Relaxed surfaces of LaNa (P-3m1)

Miller indices refer to the conventional cell with roughly a = 3.7 Å, c = 31.2 Å. A slab's termination, or an adsorbate's site, needn't be the most stable one. Unless it was free, the lattice is the bulk crystal's, which may come from another functional.

A (0001) slab (5 La and 5 Na atoms), relaxed in r2SCAN with the first 6 atoms held:
10
Lattice="3.7476 0 0 -1.8738 3.2455 0 0 0 43.5523" pbc="T T F"
Na 1.874 1.082 13.994
Na 0 2.164 17.136
La 0 0 20.429
La 1.874 1.082 23.397
La 0 0 26.434
La 0 2.164 29.471
Na 0 2.164 7.945
Na 0 0 10.953
La 0 0 32.505
Na 1.874 1.082 35.647

A (01-12) slab (20 La and 20 Na atoms), relaxed in r2SCAN:
40
Lattice="3.7476 0 0 0 31.7253 0 0 0 31.0935" pbc="T T F"
Na 0 9.457 8.177
Na 0 13.017 9.4
La 1.874 6.496 9.972
La 0 29.371 10.318
La 1.874 0.811 10.788
Na 0 16.467 10.819
Na 1.874 10.204 11.172
La 0 3.886 11.398
La 1.874 26.731 11.866
Na 0 19.955 12.211
Na 1.874 13.716 12.563
La 0 7.278 12.937
Na 0 23.561 13.513
La 1.874 29.947 13.456
La 0 1.261 13.891
Na 1.874 17.189 13.964
La 1.874 4.49 14.423
Na 0 10.893 14.393
La 0 27.181 14.916
Na 1.874 20.648 15.339
Na 0 14.397 15.754
La 1.874 7.864 16.178
Na 1.874 24.153 16.701
La 0 30.556 16.67
Na 0 17.857 17.13
La 1.874 2.059 17.202
La 0 5.098 17.637
Na 1.874 11.484 17.581
La 1.874 27.768 18.156
Na 0 21.329 18.531
Na 1.874 15.091 18.883
La 0 8.314 19.227
La 1.874 31.159 19.695
Na 0 24.842 19.921
La 0 2.509 20.305
Na 1.874 18.578 20.275
La 1.874 5.675 20.775
La 0 28.549 21.122
Na 1.874 22.028 21.694
Na 1.874 25.589 22.917
